Relaxed surfaces of KAs3Hf2 (P-3m1)

Miller indices refer to the conventional cell with roughly a = 3.8 Å, c = 11.2 Å. A slab's termination, or an adsorbate's site, needn't be the most stable one. Unless it was free, the lattice is the bulk crystal's, which may come from another functional.

A (0001) slab (6 As, 4 Hf and 2 K atoms), relaxed in r2SCAN+rVV10:
12
Lattice="3.8682 0 0 0 6.6999 0 0 0 26.4524" pbc="T T F"
K 0 6.668 8.035
As 0 2.271 10.126
As 1.934 5.544 10.155
Hf 1.934 1.129 11.544
Hf 0 4.45 11.591
As 0 0.012 13.217
As 1.934 3.337 13.235
Hf 0 2.221 14.908
Hf 1.934 5.599 14.862
As 1.934 1.079 16.326
As 0 4.506 16.297
K 1.934 3.382 18.417

A (0001) slab (3 As, 2 Hf and 1 K atoms), relaxed in r2SCAN+rVV10 with the first 3 atoms held:
6
Lattice="3.8682 0 0 -1.9341 3.3499 0 0 0 24.0896" pbc="T T F"
As 0 0 10.863
Hf 0 2.233 12.519
As 1.934 1.117 13.947
As 0 2.233 7.818
Hf 1.934 1.117 9.187
K 0 0 16.155

A (01-12) slab (15 As, 10 Hf and 5 K atoms), relaxed in r2SCAN+rVV10:
30
Lattice="3.8682 0 0 0 12.788 0 0 0 27.5471" pbc="T T F"
As 1.934 2.657 7.587
K 0 12.692 7.608
As 1.934 6.326 8.124
Hf 0 4.295 8.168
As 1.934 10.004 8.295
Hf 0 8.184 8.505
K 1.934 1.674 10.736
As 0 4.269 10.754
Hf 1.934 6.055 10.964
Hf 1.934 10.132 10.973
As 0 8.077 11.066
As 0 11.903 11.077
As 1.934 6.113 13.609
Hf 0 11.901 13.739
K 0 3.51 13.774
Hf 0 7.907 13.808
As 1.934 9.904 13.774
As 1.934 0.908 13.938
As 0 7.906 16.47
As 0 11.731 16.481
Hf 1.934 0.966 16.583
Hf 1.934 9.677 16.574
As 0 2.751 16.793
K 1.934 5.347 16.811
Hf 0 11.624 19.042
As 1.934 9.804 19.252
As 1.934 0.695 19.423
Hf 0 2.725 19.379
K 0 7.117 19.939
As 1.934 4.363 19.96

A (01-13) slab (30 As, 20 Hf and 10 K atoms), relaxed in r2SCAN+rVV10:
60
Lattice="7.7363 0 0 -1.9341 14.8203 0 0 0 27.8704" pbc="T T F"
K 5.803 14.217 7.527
As 0.034 12.055 8.578
As 3.834 12.057 8.578
As -0.006 8.461 9.151
As 3.875 8.461 9.154
Hf 1.935 10.33 9.161
Hf 5.801 10.355 9.155
As 0.001 4.795 9.256
As 3.867 4.815 9.258
Hf 1.93 6.518 9.587
Hf 5.806 6.515 9.59
K 1.972 2.249 9.936
K 5.765 2.25 9.936
As 1.934 14.526 10.866
As 5.802 14.549 10.854
Hf 0.005 12.769 11.141
Hf 3.863 12.77 11.142
As 1.934 10.775 11.682
As 5.802 10.779 11.676
Hf -0.001 8.776 11.997
Hf 3.869 8.776 11.996
As 1.933 6.988 12.138
As 5.803 6.987 12.141
K 0.001 4.464 12.541
K 3.867 4.471 12.546
As 1.935 2.003 13.295
As 5.801 2.003 13.295
Hf 0 0.218 13.475
Hf 3.868 0.208 13.475
As 0 13.089 13.935
As 3.868 13.089 13.935
Hf 1.934 11.14 14.396
Hf 5.802 11.15 14.395
As -0.001 9.355 14.575
As 3.87 9.355 14.575
K 1.933 6.895 15.329
K 5.803 6.887 15.324
As 0.001 4.37 15.732
As 3.867 4.371 15.729
Hf 1.935 2.582 15.874
Hf 5.801 2.583 15.874
As 0 0.583 16.189
As 3.868 0.58 16.194
Hf -0.005 13.409 16.729
Hf 3.874 13.408 16.729
As 1.934 11.629 17.017
As 5.802 11.653 17.004
K -0.038 9.109 17.935
K 3.906 9.108 17.934
Hf 0.004 4.84 18.283
Hf 3.865 4.843 18.281
As 5.803 6.543 18.613
As 1.933 6.563 18.614
Hf -0.001 1.028 18.709
Hf 3.869 1.003 18.715
As 1.94 2.897 18.719
As 5.796 2.897 18.716
As -0.034 14.123 19.292
As 3.902 14.122 19.293
K 1.933 11.962 20.343
